Relaxed structures from a DFT study of the aqueous cleavage of the Si-Si bond of SiH3-SiH3 (a cluster model of silicon) by OH⁻ with N(CH3)4⁺; 3 further explicit waters, its parts already together

They can include metastable forms and fragments. Learned potentials proposed many of the starting structures.

The reactants' complex (4 C, 25 H, 1 N, 4 O and 2 Si atoms, singlet), relaxed in B3LYP-D4 in a continuum of water:
36
pbc="F F F"
Si -2.544 0.4 2.388
Si -0.651 -0.103 3.68
O -1.715 -2.038 -1.771
C 0.62 2.071 0.15
N 1.536 1.07 -0.487
C 2.945 1.333 -0.049
C 1.134 -0.313 -0.071
C 1.446 1.188 -1.979
O 0.522 -2.412 -3.055
O -1.431 -2.861 0.697
O -2.336 0.472 -2.122
H -2.19 0.511 0.952
H -3.126 1.696 2.831
H -3.577 -0.657 2.547
H -1.032 -0.28 5.106
H -0.01 -1.358 3.202
H 0.346 0.995 3.589
H -2.407 -2.582 -2.173
H 0.701 1.974 1.239
H -0.405 1.861 -0.175
H 0.926 3.075 -0.169
H 2.992 1.241 1.043
H 3.223 2.347 -0.36
H 3.6 0.593 -0.524
H 1.219 -0.387 1.019
H 1.805 -1.031 -0.556
H 0.1 -0.486 -0.387
H 1.746 2.203 -2.265
H 2.119 0.448 -2.427
H 0.41 0.994 -2.28
H 0.959 -3.159 -2.621
H -0.355 -2.291 -2.549
H -0.683 -2.364 1.057
H -1.535 -2.528 -0.259
H -2.247 0.885 -1.25
H -2.104 -0.507 -1.969

The products' complex (4 C, 25 H, 1 N, 4 O and 2 Si atoms, singlet), relaxed in B3LYP-D4 in a continuum of water:
36
pbc="F F F"
Si 0.915 -2.506 0.646
Si -2.627 -3.892 -0.672
O -2.852 0.532 -1.44
C 2.267 1.251 -0.407
N 1.413 2.156 0.429
C 1.139 1.504 1.751
C 2.127 3.455 0.649
C 0.116 2.412 -0.279
O -0.509 -0.712 -2.398
O -0.115 -1.43 0.054
O -2.187 -0.337 1.154
H 1.489 -3.407 -0.404
H 2.099 -1.881 1.325
H 0.302 -3.41 1.671
H -3.615 -4.966 -0.952
H -1.261 -4.449 -0.81
H -2.835 -3.396 0.709
H -2.726 0.272 -0.5
H 1.731 0.306 -0.548
H 3.213 1.081 0.121
H 2.449 1.738 -1.372
H 2.096 1.331 2.257
H 0.625 0.555 1.567
H 0.508 2.176 2.345
H 3.071 3.25 1.169
H 2.321 3.916 -0.327
H 1.488 4.105 1.259
H -0.391 1.454 -0.434
H -0.497 3.072 0.346
H 0.334 2.889 -1.242
H -0.739 -1.504 -2.904
H -0.312 -1.044 -1.458
H -2.072 0.129 -1.883
H -1.367 -0.806 0.778
H -2.825 -2.79 -1.642
H -2.774 -1.051 1.441

An intermediate (4 C, 25 H, 1 N, 4 O and 2 Si atoms, singlet), relaxed in B3LYP-D4 in a continuum of water:
36
pbc="F F F"
Si -1.821 -0.13 -3.853
Si 0.389 2.659 -1.789
O -2.912 -0.696 -0.181
C -0.123 0.153 1.418
N 1.31 0.255 1.849
C 1.646 1.687 2.137
C 2.195 -0.256 0.752
C 1.52 -0.565 3.085
O 0.117 -2.435 -1.478
O -1.234 -0.067 -2.301
O -1.785 -3.103 0.517
H -2.576 -1.399 -3.972
H -2.726 1.014 -4.134
H -0.716 -0.114 -4.845
H 0.064 3.529 -0.581
H 1.903 2.636 -1.614
H 0.323 3.751 -2.85
H -2.345 -0.434 -0.945
H -0.353 -0.899 1.224
H -0.758 0.543 2.222
H -0.253 0.744 0.504
H 2.696 1.742 2.447
H 0.99 2.043 2.94
H 1.485 2.274 1.225
H 3.238 -0.172 1.08
H 2.023 0.352 -0.144
H 1.936 -1.303 0.557
H 1.269 -1.608 2.857
H 2.572 -0.482 3.383
H 0.867 -0.178 3.875
H -0.287 -1.587 -1.754
H -0.473 -2.747 -0.758
H -0.693 0.802 -2.085
H -3.81 -0.754 -0.541
H -1.428 -3.008 1.413
H -2.251 -2.248 0.338

An intermediate (4 C, 25 H, 1 N, 4 O and 2 Si atoms, singlet), relaxed in B3LYP-D4 in a continuum of water:
36
pbc="F F F"
Si 0.478 1.469 2.182
Si -1.428 2.673 1.505
O 0.859 2.24 -1.64
C -1.184 -0.553 -1.265
N -1.172 -1.899 -0.605
C -1.967 -2.866 -1.428
C -1.776 -1.79 0.763
C 0.243 -2.383 -0.49
O 3.788 0.755 0.395
O 1.655 2.281 0.919
O 2.623 0.098 -2.085
H 1.311 2.028 3.298
H -0.475 0.722 3.207
H 0.837 0.181 1.511
H -2.064 3.317 2.695
H -2.46 1.739 0.96
H -1.273 3.756 0.486
H 1.137 2.308 -0.68
H -2.222 -0.207 -1.331
H -0.746 -0.651 -2.265
H -0.589 0.136 -0.658
H -1.951 -3.843 -0.93
H -1.509 -2.936 -2.422
H -2.995 -2.494 -1.506
H -1.756 -2.782 1.231
H -1.186 -1.078 1.349
H -2.809 -1.437 0.659
H 0.235 -3.368 -0.009
H 0.67 -2.45 -1.497
H 0.806 -1.663 0.116
H 3.798 0.059 1.069
H 1.151 3.069 -2.046
H 1.889 3.191 1.161
H 3.014 1.341 0.642
H 3.104 0.208 -1.235
H 1.966 0.829 -2.053
